Relaxed structures from a DFT study of these cases:
- (cyclopentadienyl)tris(dimethylamido)hafnium adsorbed on a full inhibitor layer of benzaldehyde (bound by benzaldehyde → C7H5O* + ½ H2; 2.0 per nm²) on bare W(110)
- the reaction HfCp(NMe2)3 → C11H22HfN3* + H* (by C-H scission; HfCp(NMe2)3 = (cyclopentadienyl)tris(dimethylamido)hafnium) at a full inhibitor layer of benzaldehyde (bound by benzaldehyde → C7H5O* + ½ H2; 2.0 per nm²) on bare W(110)
- the reaction [C7H5O]* + HfCp(NMe2)3 → NMe2* + [C7H5O]Hf(C5H5)(NMe2)2* (HfCp(NMe2)3 = (cyclopentadienyl)tris(dimethylamido)hafnium) at a full inhibitor layer of benzaldehyde (bound by benzaldehyde → C7H5O* + ½ H2; 2.0 per nm²) on bare W(110)
- the reaction HfCp(NMe2)3 → Hf(C5H5)(NMe2)2* + NMe2* (HfCp(NMe2)3 = (cyclopentadienyl)tris(dimethylamido)hafnium) at a full inhibitor layer of benzaldehyde (bound by benzaldehyde → C7H5O* + ½ H2; 2.0 per nm²) on bare W(110)
- (cyclopentadienyl)tris(dimethylamido)hafnium adsorbed on a full inhibitor layer of benzaldehyde (bound by benzaldehyde → C7H5O* + ½ H2; 2.0 per nm²), less one molecule per cell, on bare W(110)
- the reaction HfCp(NMe2)3 → C11H22HfN3* + H* (by C-H scission; HfCp(NMe2)3 = (cyclopentadienyl)tris(dimethylamido)hafnium) at a full inhibitor layer of benzaldehyde (bound by benzaldehyde → C7H5O* + ½ H2; 2.0 per nm²), less one molecule per cell, on bare W(110)

They can include metastable forms and reference structures, such as a clean host or a free molecule. Learned potentials proposed many of the starting structures, and made any amorphous part.

A slab (C32H38HfN3O3W84), relaxed in r2SCAN+rVV10 with the first 42 atoms held:
161
Lattice="12.9382 0 0 -5.9863 11.47 0 0 0 30" pbc="T T F"
W 3.862 0.273 6
W 11.586 0.819 6
W 6.373 1.365 6
W 1.159 1.912 6
W 8.883 2.458 6
W 3.669 3.004 6
W -1.545 3.55 6
W 6.179 4.096 6
W 0.965 4.643 6
W 8.69 5.189 6
W 3.476 5.735 6
W -1.738 6.281 6
W 5.986 6.827 6
W 0.772 7.374 6
W 8.497 7.92 6
W 3.283 8.466 6
W -1.931 9.012 6
W 5.793 9.558 6
W 0.579 10.104 6
W -4.635 10.651 6
W 3.09 11.197 6
W 0 0 8.235
W 7.724 0.546 8.235
W 2.51 1.092 8.235
W 10.235 1.639 8.235
W 5.021 2.185 8.235
W -0.193 2.731 8.235
W 7.531 3.277 8.235
W 2.317 3.823 8.235
W 10.042 4.37 8.235
W 4.828 4.916 8.235
W -0.386 5.462 8.235
W 7.338 6.008 8.235
W 2.124 6.554 8.235
W -3.09 7.101 8.235
W 4.635 7.647 8.235
W -0.579 8.193 8.235
W 7.145 8.739 8.235
W 1.931 9.285 8.235
W -3.283 9.832 8.235
W 4.441 10.378 8.235
W -0.772 10.924 8.235
W -1.752 6.298 10.448
W 0.776 7.368 10.437
W 5.803 9.553 10.444
W -4.65 10.669 10.447
W 3.859 0.256 10.459
W 11.587 0.815 10.453
W 6.384 1.392 10.474
W 1.157 1.924 10.481
W 8.881 2.459 10.479
W 3.68 3.011 10.493
W -1.537 3.56 10.476
W 6.18 4.099 10.47
W 0.982 4.659 10.489
W 8.676 5.175 10.483
W 3.482 5.73 10.475
W 5.977 6.809 10.48
W 8.496 7.929 10.452
W 3.291 8.475 10.475
W -1.924 8.99 10.453
W 0.585 10.104 10.48
W 3.102 11.218 10.5
W 5.03 2.194 12.587
W -0.169 2.678 12.631
W -0.392 5.486 12.638
W 7.37 6.043 12.585
W 7.146 8.691 12.612
W 1.847 9.274 12.632
W -3.292 9.814 12.608
W -0.799 10.996 12.573
W 7.727 0.552 12.748
W 2.562 1.08 12.74
W 10.354 1.701 12.691
W 2.343 3.834 12.734
W 10.05 4.378 12.705
W 2.121 6.69 12.683
W -3.128 7.065 12.681
W 4.643 7.669 12.696
W -0.594 8.208 12.743
W 4.449 10.378 12.684
W -5.944 11.461 12.696
W 7.543 3.268 12.785
W 4.817 4.918 12.792
C 0.822 4.729 14.241
C -2.53 8.347 14.297
C 3.15 11.043 14.274
O 0.866 3.347 14.354
O 1.894 10.457 14.379
C -4.713 9.6 14.53
O -1.186 8.37 14.628
C -2.603 10.846 14.649
C 9.079 0.959 14.742
C 2.072 5.299 14.734
H 7.718 8.628 14.746
C -3.268 9.551 14.744
C 10.259 3.132 14.842
C 3.27 4.458 14.84
C -5.492 10.809 14.837
C 1.215 0.572 14.919
C 2.664 0.638 14.905
C 7.802 1.655 14.875
C 10.316 1.693 14.89
C 8.99 3.832 14.852
C 4.674 6.497 14.86
C 2.169 6.726 14.898
C 3.483 7.314 14.861
H -1.53 10.855 14.9
C 7.757 3.091 15.012
C 4.575 5.058 15.004
H 3.147 3.454 15.232
H -1.816 3.671 15.212
H 8.996 4.847 15.236
H 5.585 6.949 15.234
H 3.57 8.337 15.205
H 6.954 1.096 15.256
H 0.708 1.426 15.348
H 1.343 7.264 15.348
H 11.154 1.198 15.359
H 6.543 10.694 15.426
H 3.133 1.371 15.554
H 6.972 3.531 15.61
H 5.305 4.556 15.624
H -0.884 6.303 15.697
H 0.014 9.918 16.327
C -1.259 5.973 16.654
H 2.241 9.322 16.783
H -0.065 4.14 17.084
H -2.805 7.507 17.101
H 1.978 5.237 17.266
H -1.321 9.322 17.321
C -0.274 9.632 17.348
C -0.832 4.84 17.386
C -2.275 6.614 17.401
C 1.967 8.999 17.799
N 0.581 8.575 17.854
H -0.204 10.533 17.98
H 3.45 5.674 18.132
H 2.633 8.191 18.104
C 2.449 5.228 18.25
H 2.597 4.175 18.545
H 2.149 9.862 18.461
C -1.592 4.776 18.581
C -2.481 5.873 18.59
Hf -0.108 6.869 18.744
N 1.656 5.957 19.216
H -1.492 4.027 19.354
H -3.183 6.115 19.374
H 0.084 9.521 20.271
C 2.303 5.954 20.512
H 3.298 6.424 20.461
N -0.663 7.581 20.573
H 2.453 4.93 20.888
C -0.433 8.937 21.033
H 1.705 6.504 21.239
H -1.489 5.777 21.28
H -1.378 9.447 21.277
C -1.342 6.812 21.594
H -2.329 7.236 21.84
H 0.181 8.948 21.947
H -0.76 6.792 22.527

A slab (C32H38HfN3O3W84), relaxed in r2SCAN+rVV10 with the first 42 atoms held:
161
Lattice="12.9382 0 0 -5.9863 11.47 0 0 0 30" pbc="T T F"
W 3.862 0.273 6
W 11.586 0.819 6
W 6.373 1.365 6
W 1.159 1.912 6
W 8.883 2.458 6
W 3.669 3.004 6
W -1.545 3.55 6
W 6.179 4.096 6
W 0.965 4.643 6
W 8.69 5.189 6
W 3.476 5.735 6
W -1.738 6.281 6
W 5.986 6.827 6
W 0.772 7.374 6
W 8.497 7.92 6
W 3.283 8.466 6
W -1.931 9.012 6
W 5.793 9.558 6
W 0.579 10.104 6
W -4.635 10.651 6
W 3.09 11.197 6
W 0 0 8.235
W 7.724 0.546 8.235
W 2.51 1.092 8.235
W 10.235 1.639 8.235
W 5.021 2.185 8.235
W -0.193 2.731 8.235
W 7.531 3.277 8.235
W 2.317 3.823 8.235
W 10.042 4.37 8.235
W 4.828 4.916 8.235
W -0.386 5.462 8.235
W 7.338 6.008 8.235
W 2.124 6.554 8.235
W -3.09 7.101 8.235
W 4.635 7.647 8.235
W -0.579 8.193 8.235
W 7.145 8.739 8.235
W 1.931 9.285 8.235
W -3.283 9.832 8.235
W 4.441 10.378 8.235
W -0.772 10.924 8.235
W 0.768 7.369 10.43
W -4.653 10.674 10.444
W 3.862 0.255 10.454
W 11.589 0.824 10.457
W 6.396 1.384 10.467
W 1.158 1.93 10.481
W 8.888 2.458 10.481
W 3.694 3.008 10.475
W -1.534 3.566 10.485
W 6.189 4.092 10.458
W 0.977 4.653 10.48
W 8.677 5.18 10.486
W 3.481 5.731 10.474
W -1.761 6.296 10.453
W 5.974 6.804 10.489
W 8.493 7.933 10.457
W 3.285 8.465 10.483
W -1.928 8.993 10.455
W 5.798 9.551 10.453
W 0.592 10.1 10.49
W 3.104 11.212 10.508
W 5.048 2.195 12.57
W -0.136 2.744 12.636
W -0.435 5.55 12.644
W 7.365 6.057 12.592
W 2.088 6.599 12.627
W 7.121 8.706 12.611
W -3.305 9.836 12.604
W -0.798 11 12.574
W 0.045 0.025 12.698
W 7.739 0.543 12.75
W 2.571 1.102 12.74
W 10.364 1.713 12.695
W 2.442 3.794 12.693
W 10.037 4.39 12.718
W -3.148 7.084 12.696
W -0.613 8.233 12.734
W 1.859 9.233 12.663
W 4.456 10.39 12.695
W 7.543 3.266 12.776
W 4.83 4.927 12.779
W 4.624 7.69 12.759
O 0.985 3.7 14.219
C 0.979 5.143 14.202
C -2.578 8.392 14.303
C 3.16 11.06 14.275
O 1.909 10.462 14.382
C -4.753 9.684 14.518
O -1.228 8.418 14.613
C -2.621 10.888 14.65
C 9.083 0.975 14.74
C 3.361 4.69 14.742
H 7.652 8.729 14.745
C -3.308 9.602 14.743
C 2.227 5.649 14.763
C -5.51 10.908 14.839
C 1.22 0.663 14.912
C 2.671 0.694 14.906
C 7.803 1.664 14.869
C 10.319 1.712 14.89
C 10.254 3.152 14.861
C 8.986 3.844 14.865
C 2.487 7.046 14.903
H -1.548 10.879 14.904
C 7.751 3.099 15.003
C 4.714 5.161 14.995
C 3.873 7.505 15.043
C 4.926 6.577 15.084
H 6.957 1.101 15.249
H -1.825 3.693 15.243
H 3.152 3.706 15.157
H 8.982 4.86 15.247
H 0.729 1.532 15.337
H 1.691 7.684 15.275
H 11.152 1.218 15.37
H 5.905 6.918 15.399
H 4.044 8.502 15.426
H 6.533 10.804 15.443
H 3.158 1.428 15.539
H 5.386 4.515 15.541
H 6.966 3.531 15.607
H -1.133 6.59 15.886
H 0.137 9.885 16.315
H 0.168 4.33 16.49
C -1.191 6.054 16.822
H 2.4 9.53 16.799
C -0.494 4.869 17.151
H -1.141 9.076 17.227
C -0.14 9.502 17.308
H 1.961 3.97 17.534
H 3.627 4.558 17.6
N 0.819 8.519 17.77
C 2.149 9.101 17.782
C -1.935 6.442 17.961
H -2.567 7.316 18.038
H 2.908 8.354 18.024
H -0.187 10.365 17.993
C 2.707 4.416 18.189
C -0.818 4.515 18.485
H 2.227 9.92 18.516
Hf 0.473 6.702 18.645
N 2.246 5.668 18.748
H -0.432 3.665 19.028
H 2.947 3.688 18.981
C -1.709 5.489 18.987
H 4.198 6.451 19.027
C 3.289 6.215 19.603
H -2.131 5.515 19.98
H 2.954 7.128 20.099
H 0.186 9.406 20.25
H 3.58 5.497 20.385
N 0.347 7.346 20.58
C 0.127 8.687 21.068
H 0.49 5.369 21.28
H -0.859 8.797 21.549
C 0.301 6.379 21.655
H 0.88 8.967 21.822
H -0.675 6.371 22.168
H 1.064 6.592 22.419

A slab (C21H15O3W84), relaxed in r2SCAN+rVV10 with the first 42 atoms held:
123
Lattice="12.9382 0 0 -5.9863 11.47 0 0 0 22.5" pbc="T T F"
W 3.862 0.273 6
W 11.586 0.819 6
W 6.373 1.365 6
W 1.159 1.912 6
W 8.883 2.458 6
W 3.669 3.004 6
W -1.545 3.55 6
W 6.179 4.096 6
W 0.965 4.643 6
W 8.69 5.189 6
W 3.476 5.735 6
W -1.738 6.281 6
W 5.986 6.827 6
W 0.772 7.374 6
W 8.497 7.92 6
W 3.283 8.466 6
W -1.931 9.012 6
W 5.793 9.558 6
W 0.579 10.104 6
W -4.635 10.651 6
W 3.09 11.197 6
W 0 0 8.235
W 7.724 0.546 8.235
W 2.51 1.092 8.235
W 10.235 1.639 8.235
W 5.021 2.185 8.235
W -0.193 2.731 8.235
W 7.531 3.277 8.235
W 2.317 3.823 8.235
W 10.042 4.37 8.235
W 4.828 4.916 8.235
W -0.386 5.462 8.235
W 7.338 6.008 8.235
W 2.124 6.554 8.235
W -3.09 7.101 8.235
W 4.635 7.647 8.235
W -0.579 8.193 8.235
W 7.145 8.739 8.235
W 1.931 9.285 8.235
W -3.283 9.832 8.235
W 4.441 10.378 8.235
W -0.772 10.924 8.235
W -1.752 6.298 10.45
W 0.775 7.368 10.439
W 5.804 9.554 10.443
W -4.65 10.669 10.447
W 3.859 0.256 10.46
W 11.587 0.816 10.453
W 6.384 1.392 10.474
W 1.157 1.924 10.481
W 8.882 2.458 10.478
W 3.679 3.012 10.495
W -1.536 3.561 10.475
W 6.179 4.099 10.47
W 0.981 4.659 10.49
W 8.676 5.175 10.482
W 3.48 5.731 10.475
W 5.976 6.81 10.479
W 8.496 7.928 10.451
W 3.29 8.476 10.474
W -1.922 8.989 10.453
W 0.584 10.103 10.48
W 3.102 11.218 10.498
W 5.03 2.195 12.586
W -0.166 2.675 12.629
W -0.393 5.485 12.646
W 7.369 6.042 12.582
W 7.146 8.688 12.61
W 1.845 9.276 12.632
W -3.292 9.812 12.605
W -0.799 10.995 12.574
W 7.725 0.552 12.744
W 2.563 1.079 12.741
W 10.356 1.701 12.69
W 2.342 3.834 12.736
W 10.05 4.38 12.703
W 2.121 6.689 12.682
W -3.129 7.064 12.682
W 4.64 7.67 12.694
W 4.449 10.379 12.683
W -5.941 11.457 12.699
W 7.543 3.268 12.782
W 4.816 4.923 12.793
W -0.595 8.206 12.752
C 0.814 4.717 14.252
C -2.528 8.34 14.304
C 3.149 11.048 14.272
O 0.867 3.336 14.354
O 1.894 10.461 14.379
C -4.712 9.597 14.525
O -1.187 8.358 14.638
C -2.599 10.839 14.65
C 9.079 0.963 14.741
C 2.062 5.292 14.743
H 7.718 8.626 14.737
C -3.268 9.546 14.741
C 10.261 3.134 14.847
C 8.991 3.835 14.845
C 3.268 4.462 14.843
C -5.49 10.806 14.839
C 1.22 0.566 14.93
C 2.667 0.631 14.907
C 7.801 1.66 14.868
C 10.316 1.696 14.892
C 4.651 6.518 14.854
C 2.147 6.717 14.903
C 3.45 7.322 14.865
H -1.526 10.843 14.902
C 7.756 3.095 15.006
C 4.569 5.075 15.001
H 6.952 1.1 15.245
H 3.156 3.458 15.234
H -1.807 3.671 15.208
H 8.989 4.854 15.214
H 5.558 6.979 15.227
H 3.526 8.348 15.205
H 1.301 7.251 15.313
H 11.156 1.197 15.353
H 0.715 1.421 15.358
H 6.545 10.69 15.428
H 3.139 1.366 15.552
H 6.971 3.535 15.604
H 5.301 4.586 15.628

A slab (C32H38HfN3O3W84), relaxed in r2SCAN+rVV10 with the first 42 atoms held:
161
Lattice="12.9382 0 0 -5.9863 11.47 0 0 0 30" pbc="T T F"
W 3.862 0.273 6
W 11.586 0.819 6
W 6.373 1.365 6
W 1.159 1.912 6
W 8.883 2.458 6
W 3.669 3.004 6
W -1.545 3.55 6
W 6.179 4.096 6
W 0.965 4.643 6
W 8.69 5.189 6
W 3.476 5.735 6
W -1.738 6.281 6
W 5.986 6.827 6
W 0.772 7.374 6
W 8.497 7.92 6
W 3.283 8.466 6
W -1.931 9.012 6
W 5.793 9.558 6
W 0.579 10.104 6
W -4.635 10.651 6
W 3.09 11.197 6
W 0 0 8.235
W 7.724 0.546 8.235
W 2.51 1.092 8.235
W 10.235 1.639 8.235
W 5.021 2.185 8.235
W -0.193 2.731 8.235
W 7.531 3.277 8.235
W 2.317 3.823 8.235
W 10.042 4.37 8.235
W 4.828 4.916 8.235
W -0.386 5.462 8.235
W 7.338 6.008 8.235
W 2.124 6.554 8.235
W -3.09 7.101 8.235
W 4.635 7.647 8.235
W -0.579 8.193 8.235
W 7.145 8.739 8.235
W 1.931 9.285 8.235
W -3.283 9.832 8.235
W 4.441 10.378 8.235
W -0.772 10.924 8.235
W 0.772 7.368 10.442
W 5.803 9.55 10.445
W -4.644 10.67 10.441
W 3.857 0.254 10.46
W 11.589 0.814 10.453
W 6.385 1.392 10.474
W 1.159 1.924 10.478
W 8.883 2.456 10.474
W 3.682 3.014 10.492
W -1.533 3.56 10.472
W 6.184 4.105 10.471
W 0.982 4.661 10.489
W 8.678 5.173 10.486
W 3.479 5.733 10.475
W -1.753 6.299 10.452
W 5.969 6.813 10.473
W 8.501 7.923 10.462
W 3.286 8.477 10.473
W -1.929 8.986 10.459
W 0.581 10.104 10.478
W 3.103 11.215 10.496
W 5.033 2.202 12.583
W -0.163 2.678 12.619
W -0.392 5.494 12.646
W 7.374 6.019 12.611
W 7.125 8.728 12.586
W 1.841 9.279 12.621
W -3.299 9.809 12.623
W -0.799 11.006 12.564
W 7.732 0.552 12.746
W 2.564 1.084 12.732
W 10.358 1.689 12.691
W 2.344 3.842 12.736
W 10.076 4.353 12.686
W 2.121 6.691 12.678
W -3.126 7.059 12.731
W 4.64 7.671 12.693
W 4.443 10.374 12.683
W -5.936 11.46 12.697
W 7.552 3.267 12.782
W 4.832 4.929 12.793
W -0.605 8.212 12.751
H 8.413 6.72 13.977
C 0.819 4.725 14.249
C -2.472 8.395 14.329
C 3.141 11.026 14.276
O 0.869 3.342 14.355
O 1.881 10.447 14.388
C -4.698 9.608 14.557
C -2.599 10.896 14.624
C 9.082 0.942 14.746
C 2.071 5.295 14.748
O -1.142 8.426 14.687
C 10.289 3.101 14.829
C 9.025 3.811 14.824
C 3.275 4.463 14.838
H 7.73 8.653 14.791
C -3.247 9.594 14.752
C -5.488 10.815 14.845
C 1.206 0.591 14.901
C 2.659 0.679 14.895
C 7.811 1.654 14.86
C 10.326 1.662 14.891
C 4.665 6.518 14.871
C 2.166 6.718 14.901
C 3.471 7.325 14.872
H -1.521 10.912 14.861
C 7.778 3.091 14.996
C 4.581 5.073 14.998
H 6.949 1.11 15.223
H 3.162 3.454 15.22
H -1.768 3.627 15.178
H 9.026 4.83 15.188
H 5.576 6.978 15.234
H 3.549 8.357 15.195
H 11.169 1.154 15.337
H 0.688 1.442 15.321
H 1.305 7.268 15.252
H 6.545 10.701 15.433
H 3.123 1.418 15.543
H 7.001 3.544 15.597
H 5.317 4.574 15.614
H -1.452 6.002 15.585
H 9.291 6.603 15.936
H 1.452 9.22 16.352
H 0.078 11.205 16.42
C -1.256 6.14 16.654
C -3.287 7.304 16.681
H -0.203 6.4 16.765
H -3.965 8.073 17.034
H -2.617 10.108 17.126
H -1.445 5.204 17.189
N -2.104 7.207 17.191
C 1.312 9.081 17.429
C 0.034 11.083 17.509
H 1.343 8.007 17.637
H -4.285 10.226 17.671
H 5.12 0.103 17.88
H 6.892 0.136 17.928
H 2.166 9.549 17.941
N 0.053 9.675 17.853
H 2.851 0.059 18.035
C -3.248 10.439 17.966
Hf -1.356 8.553 18.754
H 0.686 6.214 19.211
N -2.882 9.769 19.208
H -1.865 5.536 19.697
C -0.007 6.763 19.832
C -1.354 6.4 20.093
H -4.767 9.96 20.128
C -3.709 10.195 20.31
C 0.267 7.965 20.526
H 1.202 8.503 20.52
H -3.64 11.281 20.457
C -1.909 7.374 20.947
C -0.915 8.35 21.205
H -3.405 9.707 21.235
H -2.926 7.39 21.307
H -1.033 9.236 21.812

A slab (C32H38HfN3O3W84), relaxed in r2SCAN+rVV10 with the first 42 atoms held:
161
Lattice="12.9382 0 0 -5.9863 11.47 0 0 0 30" pbc="T T F"
W 3.862 0.273 6
W 11.586 0.819 6
W 6.373 1.365 6
W 1.159 1.912 6
W 8.883 2.458 6
W 3.669 3.004 6
W -1.545 3.55 6
W 6.179 4.096 6
W 0.965 4.643 6
W 8.69 5.189 6
W 3.476 5.735 6
W -1.738 6.281 6
W 5.986 6.827 6
W 0.772 7.374 6
W 8.497 7.92 6
W 3.283 8.466 6
W -1.931 9.012 6
W 5.793 9.558 6
W 0.579 10.104 6
W -4.635 10.651 6
W 3.09 11.197 6
W 0 0 8.235
W 7.724 0.546 8.235
W 2.51 1.092 8.235
W 10.235 1.639 8.235
W 5.021 2.185 8.235
W -0.193 2.731 8.235
W 7.531 3.277 8.235
W 2.317 3.823 8.235
W 10.042 4.37 8.235
W 4.828 4.916 8.235
W -0.386 5.462 8.235
W 7.338 6.008 8.235
W 2.124 6.554 8.235
W -3.09 7.101 8.235
W 4.635 7.647 8.235
W -0.579 8.193 8.235
W 7.145 8.739 8.235
W 1.931 9.285 8.235
W -3.283 9.832 8.235
W 4.441 10.378 8.235
W -0.772 10.924 8.235
W 6.368 1.386 10.449
W 6.171 4.102 10.449
W -4.644 10.668 10.447
W 3.849 0.252 10.457
W 11.589 0.812 10.454
W 1.146 1.925 10.491
W 8.878 2.461 10.458
W 3.671 3.004 10.493
W -1.546 3.547 10.493
W 0.974 4.657 10.497
W 8.686 5.183 10.471
W 3.48 5.73 10.474
W -1.744 6.301 10.454
W 5.981 6.811 10.467
W 0.786 7.383 10.469
W 8.507 7.93 10.462
W 3.29 8.476 10.483
W -1.916 8.99 10.458
W 5.807 9.551 10.45
W 0.578 10.108 10.476
W 3.105 11.2 10.49
W 5.027 2.172 12.575
W 7.371 6.012 12.609
W 7.15 8.699 12.603
W -3.283 9.81 12.626
W -0.778 10.968 12.591
W 0.042 0.002 12.707
W 7.669 0.566 12.681
W 2.565 1.071 12.743
W 10.242 1.688 12.741
W -0.205 2.667 12.665
W 7.509 3.291 12.667
W 2.332 3.817 12.733
W 10.081 4.335 12.681
W -0.382 5.477 12.669
W 2.145 6.668 12.684
W -3.114 7.057 12.694
W 4.682 7.634 12.693
W 1.885 9.292 12.748
W 4.459 10.366 12.664
W 4.835 4.907 12.768
W -0.589 8.204 12.76
H 9.011 5.73 13.733
C 0.865 4.745 14.26
C -2.509 8.365 14.334
C 3.122 10.583 14.312
O 0.876 3.358 14.363
C -4.719 9.61 14.524
C 8.841 0.509 14.728
O -1.181 8.373 14.693
H 7.7 8.642 14.73
O 2.222 9.656 14.733
C -2.611 10.864 14.658
C 9.466 2.913 14.759
C 3.304 4.399 14.827
C 2.133 5.28 14.758
C 3.639 7.237 14.849
C -3.27 9.567 14.755
C -5.503 10.816 14.843
C 1.202 0.583 14.921
C 2.654 0.653 14.913
C 7.451 0.843 14.896
C 9.897 1.511 14.878
C 7.07 2.239 14.895
C 8.045 3.268 14.91
C 4.789 6.375 14.864
C 2.296 6.701 14.896
H -1.538 10.864 14.906
C 4.638 4.944 14.983
H 6.056 2.477 15.219
H 3.152 3.388 15.186
H 10.17 3.643 15.171
H 5.725 6.796 15.21
H 3.756 8.262 15.176
H 6.796 0.092 15.314
H 0.69 1.436 15.345
H 1.491 7.304 15.292
H 7.801 4.223 15.362
H 6.523 10.701 15.419
H 10.78 1.261 15.455
H 3.12 1.391 15.559
H 5.374 4.398 15.559
H -1.307 5.761 15.658
H 9.458 6.182 15.683
H 0.455 9.686 16.249
C -3.314 6.954 16.427
C -1.167 6.067 16.698
H 8.803 7.62 16.671
H 5.021 0.323 16.84
H -0.183 6.53 16.769
N -2.209 7.017 17.098
H -3.451 9.879 17.117
H -1.186 5.187 17.347
C 0.423 9.547 17.333
H 0.587 8.473 17.5
H 7.824 9.537 17.604
H 1.274 10.081 17.781
C -4.164 9.97 17.948
N -0.846 9.975 17.903
C -1.005 11.409 17.869
H -4.325 11.044 18.11
H 4.023 0.232 18.3
H 5.783 0.442 18.429
Hf -1.9 8.476 18.719
H 0.599 6.647 19.244
N -3.674 9.307 19.154
H -1.739 5.39 19.659
C -0.224 7.017 19.838
H 7.362 9.022 20.012
C -1.454 6.349 20.064
C -4.602 9.473 20.247
C -0.257 8.247 20.539
H -4.781 10.537 20.451
H 0.53 8.985 20.564
C -2.247 7.163 20.894
H -3.249 6.938 21.224
C -1.517 8.344 21.18
H -4.224 9.012 21.157
H -1.857 9.174 21.781

A slab (C21H15O3W84), relaxed in r2SCAN+rVV10 with the first 42 atoms held:
123
Lattice="12.9382 0 0 -5.9863 11.47 0 0 0 22.5" pbc="T T F"
W 3.862 0.273 6
W 11.586 0.819 6
W 6.373 1.365 6
W 1.159 1.912 6
W 8.883 2.458 6
W 3.669 3.004 6
W -1.545 3.55 6
W 6.179 4.096 6
W 0.965 4.643 6
W 8.69 5.189 6
W 3.476 5.735 6
W -1.738 6.281 6
W 5.986 6.827 6
W 0.772 7.374 6
W 8.497 7.92 6
W 3.283 8.466 6
W -1.931 9.012 6
W 5.793 9.558 6
W 0.579 10.104 6
W -4.635 10.651 6
W 3.09 11.197 6
W 0 0 8.235
W 7.724 0.546 8.235
W 2.51 1.092 8.235
W 10.235 1.639 8.235
W 5.021 2.185 8.235
W -0.193 2.731 8.235
W 7.531 3.277 8.235
W 2.317 3.823 8.235
W 10.042 4.37 8.235
W 4.828 4.916 8.235
W -0.386 5.462 8.235
W 7.338 6.008 8.235
W 2.124 6.554 8.235
W -3.09 7.101 8.235
W 4.635 7.647 8.235
W -0.579 8.193 8.235
W 7.145 8.739 8.235
W 1.931 9.285 8.235
W -3.283 9.832 8.235
W 4.441 10.378 8.235
W -0.772 10.924 8.235
W 6.369 1.391 10.448
W 6.172 4.103 10.45
W 5.805 9.553 10.449
W -4.646 10.67 10.448
W 3.852 0.254 10.455
W 11.59 0.811 10.453
W 1.146 1.925 10.492
W 8.879 2.461 10.458
W 3.672 3.003 10.492
W -1.546 3.55 10.494
W 0.974 4.655 10.5
W 8.689 5.182 10.474
W 3.479 5.729 10.472
W -1.742 6.3 10.454
W 5.984 6.81 10.47
W 0.787 7.382 10.467
W 8.503 7.929 10.458
W 3.291 8.475 10.483
W -1.918 8.988 10.458
W 0.577 10.107 10.473
W 3.104 11.201 10.489
W 5.035 2.177 12.574
W 7.39 6.025 12.6
W 7.151 8.687 12.608
W -3.284 9.815 12.612
W -0.776 10.963 12.594
W 7.664 0.564 12.668
W 2.57 1.066 12.748
W 10.249 1.683 12.73
W -0.204 2.66 12.671
W 7.525 3.317 12.69
W 2.338 3.815 12.731
W 10.073 4.365 12.673
W -0.395 5.471 12.674
W 2.14 6.665 12.687
W -3.117 7.047 12.695
W 4.671 7.64 12.691
W 4.454 10.373 12.665
W -5.943 11.469 12.708
W 4.827 4.908 12.763
W -0.582 8.208 12.76
W 1.881 9.292 12.757
C 0.862 4.736 14.264
C -2.521 8.334 14.311
C 3.11 10.606 14.311
O 0.882 3.351 14.353
C -4.709 9.591 14.53
C 8.811 0.528 14.72
C 9.37 2.947 14.707
O -1.185 8.342 14.652
H 7.717 8.621 14.736
C -3.266 9.537 14.747
O 2.215 9.672 14.724
C -2.602 10.833 14.665
C 3.306 4.401 14.825
C 2.129 5.276 14.751
C 4.778 6.383 14.847
C 3.619 7.237 14.841
C -5.488 10.799 14.844
C 1.215 0.562 14.935
C 2.665 0.626 14.915
C 7.415 0.833 14.894
C 9.852 1.558 14.851
C 7.004 2.219 14.906
C 7.953 3.269 14.922
C 2.28 6.696 14.896
H -1.531 10.833 14.923
C 4.634 4.953 14.979
H 10.057 3.723 15.076
H 5.985 2.431 15.23
H 3.16 3.393 15.195
H 5.708 6.808 15.206
H 3.731 8.259 15.179
H 6.78 0.064 15.315
H 1.48 7.278 15.333
H 0.707 1.412 15.368
H 7.707 4.219 15.377
H 6.537 10.687 15.418
H 10.706 1.352 15.486
H 3.133 1.358 15.567
H 5.37 4.417 15.564
